Relaxed crystal structures

Zr6ON (R-3), relaxed in r2SCAN:
{"group": "R-3", "cell": {"a": 5.658, "c": 15.695}, "sites": [["Zr", "18f", 0.0033, 0.3473, 0.2495], ["O", "3a", 0, 0, 0], ["N", "3b", 0, 0, 0.5]]}

Zr6ON5 (C2/m), relaxed in r2SCANh:
{"group": "C2/m", "cell": {"a": 5.608, "b": 9.729, "c": 5.6, "beta": 109.44}, "sites": [["Zr", "4i", 0.2585, 0, 0.7389], ["Zr", "8j", 0.2417, 0.3276, 0.7426], ["O", "2a", 0, 0, 0], ["N", "2d", 0, 0.5, 0.5], ["N", "4g", 0, 0.3346, 0], ["N", "4h", 0, 0.1634, 0.5]]}

Zr8O2N3 (C2/m), relaxed in r2SCAN:
{"group": "C2/m", "cell": {"a": 11.248, "b": 6.47, "c": 6.462, "beta": 124.89}, "sites": [["Zr", "4i", 0.2516, 0, 0.2496], ["Zr", "4i", 0.7465, 0, 0.235], ["Zr", "8j", -0.0025, 0.2498, 0.2518], ["O", "2a", 0, 0, 0], ["O", "2b", 0, 0.5, 0], ["N", "4e", 0.25, 0.25, 0], ["N", "2d", 0, 0.5, 0.5]]}

Zr8N5 (C2/m), relaxed in r2SCAN:
{"group": "C2/m", "cell": {"a": 10.604, "b": 6.527, "c": 5.595, "beta": 91.34}, "sites": [["Zr", "4i", 0.1188, 0, 0.6775], ["Zr", "4i", 0.3813, 0, 0.3304], ["Zr", "8j", 0.1291, 0.2434, 0.168], ["N", "2a", 0, 0, 0], ["N", "4h", 0, 0.2486, 0.5], ["N", "4i", 0.2584, 0, 0.9978]]}
